Relaxed structures from a DFT study of the step O-H* + InMe3 → O-InMe2* + CH4 on α-cristobalite SiO2(101) with 4.9 single silanols per nm²

They can include metastable forms, forms that only their symmetry keeps from distorting, and reference structures, such as a clean host or a free molecule. Many lattices were held, and may come from another functional. Learned potentials proposed many of the starting structures, and made any amorphous part.

A slab (2 C, 21 H, 1 In, 64 O and 32 Si atoms), relaxed in r2SCAN+rVV10 with the first 40 atoms held:
120
Lattice="12.8567 0 0 -2.0524 12.6918 0 0 0 21" pbc="T T F"
H 7.08 2.814 4.75
H 3.353 5.987 4.75
H -0.375 9.16 4.75
H 8.755 12.333 4.75
H 1.73 0.184 5.224
H 10.859 3.357 5.224
H 7.132 6.53 5.224
H 3.405 9.703 5.224
O 5.86 1.102 6.082
Si 6.589 2.542 6.105
O 2.133 4.275 6.082
Si 2.862 5.715 6.105
O 11.262 7.448 6.082
Si -0.866 8.888 6.105
O 7.535 10.621 6.082
Si 8.264 12.061 6.105
O 9.266 0.518 6.524
O 5.539 3.691 6.524
O 1.812 6.864 6.524
O 10.942 10.037 6.524
Si 2.254 0.294 6.593
O 0 2.816 6.648
Si 11.383 3.467 6.593
O 9.129 5.989 6.648
Si 7.656 6.64 6.593
O 5.402 9.162 6.648
Si 3.929 9.813 6.593
O 1.675 12.335 6.648
O 2.383 1.84 7.04
O 11.512 5.013 7.04
O 7.785 8.186 7.04
O 4.058 11.358 7.04
Si 5.232 0.017 7.095
Si 1.505 3.19 7.095
Si 10.634 6.363 7.095
Si 6.907 9.536 7.095
O 7.806 2.577 7.164
O 4.078 5.75 7.164
O 0.351 8.923 7.164
O 9.48 12.096 7.164
Si 9.106 1.719 7.604
O 10.408 2.676 7.618
Si 5.377 4.892 7.611
O 6.682 5.846 7.618
Si 1.651 8.07 7.612
O 2.96 9.017 7.615
Si 10.778 11.237 7.604
O -0.776 12.193 7.616
O 5.281 0.645 8.577
O 1.515 3.832 8.574
O 10.643 6.996 8.579
O 6.952 10.176 8.57
O 8.911 1.146 9.106
O 5.174 4.34 9.12
O 1.459 7.551 9.133
O 10.548 10.663 9.095
O 1.7 11.678 9.936
Si 4.555 0.386 9.992
O 0.016 2.194 9.989
Si 0.83 3.598 10.011
O 9.161 5.346 10
Si 9.957 6.76 10.015
O 5.471 8.489 9.952
Si 6.248 9.912 9.986
O 3.564 1.63 10.272
O -0.162 4.829 10.341
O 8.942 7.976 10.339
O 5.213 11.12 10.278
Si 9.357 1.358 10.65
Si 11.031 10.879 10.628
Si 5.605 4.53 10.674
Si 1.888 7.79 10.682
O 10.828 0.767 10.932
O 7.087 3.95 10.935
O -0.362 10.26 10.85
O 9.444 2.922 11.037
O 3.363 7.186 10.952
O -1.711 12.45 10.99
O 5.706 0.384 11.148
Si 12.383 1.142 11.133
O 1.992 3.591 11.137
Si 8.639 4.317 11.149
O 5.692 6.094 11.083
Si 4.924 7.51 11.135
O 1.992 9.34 11.114
O 7.379 9.954 11.142
O 11.108 6.782 11.152
Si 1.157 10.743 11.175
Si 4.991 12.226 11.434
Si 3.3 2.692 11.467
Si -0.409 5.94 11.498
Si 8.711 9.097 11.489
O 8.297 0.541 11.573
O 4.562 3.704 11.601
O 0.838 6.962 11.602
O 9.97 10.104 11.584
O 1.349 11.563 12.528
O -0.212 1.818 12.594
O 8.89 5.009 12.605
O 5.218 8.281 12.554
H 3.135 0.901 12.785
O 2.938 1.858 12.818
H 5.019 10.447 12.802
O 4.731 11.378 12.836
H 0.71 1.781 12.895
H 9.803 4.973 12.925
O -0.751 5.198 12.91
H 6.129 8.201 12.878
O 8.349 8.366 12.903
H -0.372 4.323 13.055
H 8.722 7.49 13.057
H 2.611 8.676 13.733
H 5.404 1.274 14.125
In 2.702 11.345 14.147
C 2.739 9.264 14.642
C 5.038 0.626 14.923
H 3.681 8.985 15.116
H 4.104 1.044 15.301
H 1.92 9.039 15.328
H 5.772 0.603 15.73

A slab (2 C, 21 H, 1 In, 64 O and 32 Si atoms), relaxed in rev-vdW-DF2 with the first 40 atoms held:
120
Lattice="12.8567 0 0 -2.0524 12.6918 0 0 0 21" pbc="T T F"
H 7.08 2.814 4.75
H 3.353 5.987 4.75
H -0.375 9.16 4.75
H 8.755 12.333 4.75
H 1.73 0.184 5.224
H 10.859 3.357 5.224
H 7.132 6.53 5.224
H 3.405 9.703 5.224
O 5.86 1.102 6.082
Si 6.589 2.542 6.105
O 2.133 4.275 6.082
Si 2.862 5.715 6.105
O 11.262 7.448 6.082
Si -0.866 8.888 6.105
O 7.535 10.621 6.082
Si 8.264 12.061 6.105
O 9.266 0.518 6.524
O 5.539 3.691 6.524
O 1.812 6.864 6.524
O 10.942 10.037 6.524
Si 2.254 0.294 6.593
O 0 2.816 6.648
Si 11.383 3.467 6.593
O 9.129 5.989 6.648
Si 7.656 6.64 6.593
O 5.402 9.162 6.648
Si 3.929 9.813 6.593
O 1.675 12.335 6.648
O 2.383 1.84 7.04
O 11.512 5.013 7.04
O 7.785 8.186 7.04
O 4.058 11.358 7.04
Si 5.232 0.017 7.095
Si 1.505 3.19 7.095
Si 10.634 6.363 7.095
Si 6.907 9.536 7.095
O 7.806 2.577 7.164
O 4.078 5.75 7.164
O 0.351 8.923 7.164
O 9.48 12.096 7.164
Si 9.106 1.714 7.626
O 10.417 2.676 7.649
Si 5.377 4.887 7.633
O 6.691 5.846 7.649
Si 1.652 8.066 7.635
O 2.97 9.017 7.646
Si 10.778 11.232 7.626
O -0.766 12.193 7.647
O 5.289 0.648 8.591
O 1.52 3.843 8.585
O 10.648 7.005 8.59
O 6.955 10.185 8.581
O 8.897 1.135 9.137
O 10.533 10.648 9.126
O 5.158 4.327 9.152
O 1.442 7.544 9.167
Si 4.553 0.383 10.013
O 0.021 2.173 10.003
Si 0.824 3.598 10.028
O 9.161 5.327 10.014
Si 9.948 6.761 10.031
O 5.476 8.47 9.972
Si 6.241 9.914 10.003
O 1.707 11.656 9.964
O 3.538 1.629 10.279
O 8.907 7.974 10.348
O 5.181 11.118 10.291
O -0.195 4.826 10.351
Si 9.367 1.336 10.69
Si 5.609 4.504 10.716
Si 1.891 7.769 10.727
Si 11.039 10.852 10.668
O -0.352 10.205 10.878
O 10.841 0.713 10.957
O 7.096 3.894 10.963
O 3.371 7.133 10.98
O -1.668 12.431 11.043
O 9.489 2.907 11.095
O 5.731 6.075 11.141
O 5.698 0.404 11.193
Si 12.398 1.124 11.17
O 1.982 3.614 11.175
Si 8.65 4.3 11.187
O 11.095 6.806 11.189
Si 4.935 7.492 11.176
O 2.028 9.323 11.188
O 7.371 9.982 11.178
Si 1.164 10.728 11.227
Si 3.28 2.677 11.505
Si -0.431 5.927 11.536
Si 8.692 9.087 11.526
Si 4.978 12.213 11.479
O 8.302 0.524 11.633
O 9.974 10.081 11.645
O 4.563 3.679 11.664
O 0.838 6.939 11.665
O -0.204 1.824 12.638
O 8.89 5.019 12.649
O 5.218 8.286 12.602
O 1.33 11.575 12.583
H 3.078 0.839 12.787
O 2.885 1.811 12.842
H 4.984 10.394 12.825
H 0.73 1.779 12.94
O -0.804 5.159 12.943
H 6.143 8.206 12.927
O 8.298 8.332 12.936
O 4.714 11.342 12.881
H 9.814 4.976 12.974
H -0.44 4.262 13.07
H 8.652 7.431 13.07
H 2.526 8.665 13.814
H 5.42 1.268 14.154
In 2.676 11.339 14.243
C 2.657 9.247 14.735
C 5.05 0.641 14.978
H 3.595 8.953 15.224
H 4.113 1.073 15.355
H 1.817 9.046 15.415
H 5.794 0.618 15.785

A slab (2 C, 21 H, 1 In, 64 O and 32 Si atoms), relaxed in PBEsol with the first 40 atoms held:
120
Lattice="12.8567 0 0 -2.0524 12.6918 0 0 0 21" pbc="T T F"
H 7.08 2.814 4.75
H 3.353 5.987 4.75
H -0.375 9.16 4.75
H 8.755 12.333 4.75
H 1.73 0.184 5.224
H 10.859 3.357 5.224
H 7.132 6.53 5.224
H 3.405 9.703 5.224
O 5.86 1.102 6.082
Si 6.589 2.542 6.105
O 2.133 4.275 6.082
Si 2.862 5.715 6.105
O 11.262 7.448 6.082
Si -0.866 8.888 6.105
O 7.535 10.621 6.082
Si 8.264 12.061 6.105
O 9.266 0.518 6.524
O 5.539 3.691 6.524
O 1.812 6.864 6.524
O 10.942 10.037 6.524
Si 2.254 0.294 6.593
O 0 2.816 6.648
Si 11.383 3.467 6.593
O 9.129 5.989 6.648
Si 7.656 6.64 6.593
O 5.402 9.162 6.648
Si 3.929 9.813 6.593
O 1.675 12.335 6.648
O 2.383 1.84 7.04
O 11.512 5.013 7.04
O 7.785 8.186 7.04
O 4.058 11.358 7.04
Si 5.232 0.017 7.095
Si 1.505 3.19 7.095
Si 10.634 6.363 7.095
Si 6.907 9.536 7.095
O 7.806 2.577 7.164
O 4.078 5.75 7.164
O 0.351 8.923 7.164
O 9.48 12.096 7.164
Si 9.108 1.717 7.622
O 10.415 2.677 7.637
Si 5.379 4.89 7.629
O 6.689 5.846 7.636
Si 1.653 8.069 7.631
O 2.968 9.016 7.633
Si 10.779 11.235 7.621
O -0.768 12.193 7.635
O 5.288 0.631 8.592
O 1.519 3.831 8.584
O 10.648 6.996 8.588
O 6.95 10.177 8.58
O 8.918 1.161 9.142
O 10.545 10.673 9.128
O 5.176 4.356 9.158
O 1.454 7.58 9.174
Si 4.553 0.38 10.014
O 0.004 2.183 10.003
Si 0.825 3.591 10.026
O 9.146 5.336 10.008
Si 9.947 6.756 10.025
O 5.459 8.477 9.967
Si 6.237 9.91 10
O 1.686 11.669 9.977
O 3.559 1.638 10.266
O -0.177 4.83 10.341
O 8.92 7.977 10.333
O 5.189 11.118 10.287
Si 9.344 1.369 10.703
Si 5.583 4.54 10.73
Si 1.863 7.808 10.742
Si 11.009 10.882 10.679
O -0.38 10.264 10.927
O 10.819 0.786 11.02
O 7.072 3.97 11.022
O 3.345 7.208 11.03
O 9.426 2.934 11.118
O -1.728 12.453 11.067
O 5.698 0.393 11.186
Si 12.383 1.165 11.195
O 1.981 3.598 11.168
Si 8.633 4.345 11.207
O 5.665 6.104 11.168
O 11.092 6.793 11.178
Si 4.913 7.538 11.195
O 1.968 9.353 11.222
O 7.367 9.971 11.166
Si 1.139 10.771 11.251
Si 3.28 2.668 11.495
Si -0.433 5.922 11.523
Si 8.685 9.078 11.511
Si 4.977 12.208 11.473
O 8.287 0.528 11.623
O 9.951 10.085 11.637
O 4.545 3.688 11.656
O 0.818 6.95 11.657
O -0.159 1.88 12.639
O 8.927 5.085 12.645
O 5.242 8.351 12.596
O 1.334 11.634 12.593
H 3.079 0.812 12.756
O 2.879 1.79 12.817
H 4.954 10.379 12.801
H 0.795 1.833 12.891
O -0.814 5.143 12.918
H 9.873 5.059 12.917
H 6.188 8.287 12.872
O 8.278 8.307 12.905
O 4.708 11.337 12.869
H -0.481 4.228 13.011
H 8.595 7.384 12.999
H 2.532 8.713 13.842
H 5.401 1.317 14.193
In 2.699 11.385 14.221
C 2.681 9.322 14.745
C 5.031 0.656 14.991
H 3.627 9.033 15.226
H 4.077 1.061 15.361
H 1.853 9.134 15.446
H 5.761 0.633 15.815
